Relaxed structures: I41md NbP(001) on P-6m2 LiPd(0001)

3 cells of NbP(001) on 5 of LiPd(0001), with [1-10] along [1-100]; the film is strained by +1.4% and −2.4% in the plane and +0.6% along its normal. The learned potential PET-MAD placed the film on the substrate, for up to three pairs of terminations. DFT then relaxed up to 6 Å on each side of the interface, with the rest of the substrate held and the rest of the film rigid, and the same atoms of each slab alone.

The strained slab of I41md NbP(001) alone (15 Nb and 15 P atoms), relaxed in r2SCAN+rVV10:
30
Lattice="0 4.7808 0 -6.9005 -2.3904 0 0 0 25.6" pbc="T T F"
Nb -5.996 0.289 6.608
Nb -1.396 0.289 6.608
Nb -3.696 2.68 6.608
P -3.696 0.289 7.455
P -5.996 2.679 7.455
P -1.396 2.679 7.455
Nb -4.846 1.484 9.365
Nb -0.246 1.484 9.364
Nb -2.546 3.875 9.364
P -4.846 -0.906 10.336
P -2.546 1.484 10.336
P -0.246 3.875 10.336
Nb -3.696 0.289 12.23
Nb -5.996 2.679 12.23
Nb -1.396 2.679 12.23
P -5.996 0.29 13.188
P -1.395 0.29 13.188
P -3.696 2.681 13.188
Nb -4.845 -0.905 15.078
Nb -2.545 1.486 15.078
Nb -0.244 3.876 15.078
P -4.845 1.485 16.055
P -0.245 1.486 16.055
P -2.545 3.876 16.055
Nb -5.994 0.294 17.992
Nb -1.393 0.294 17.992
Nb -3.694 2.684 17.992
P -3.696 0.294 18.9
P -5.996 2.684 18.9
P -1.396 2.684 18.9
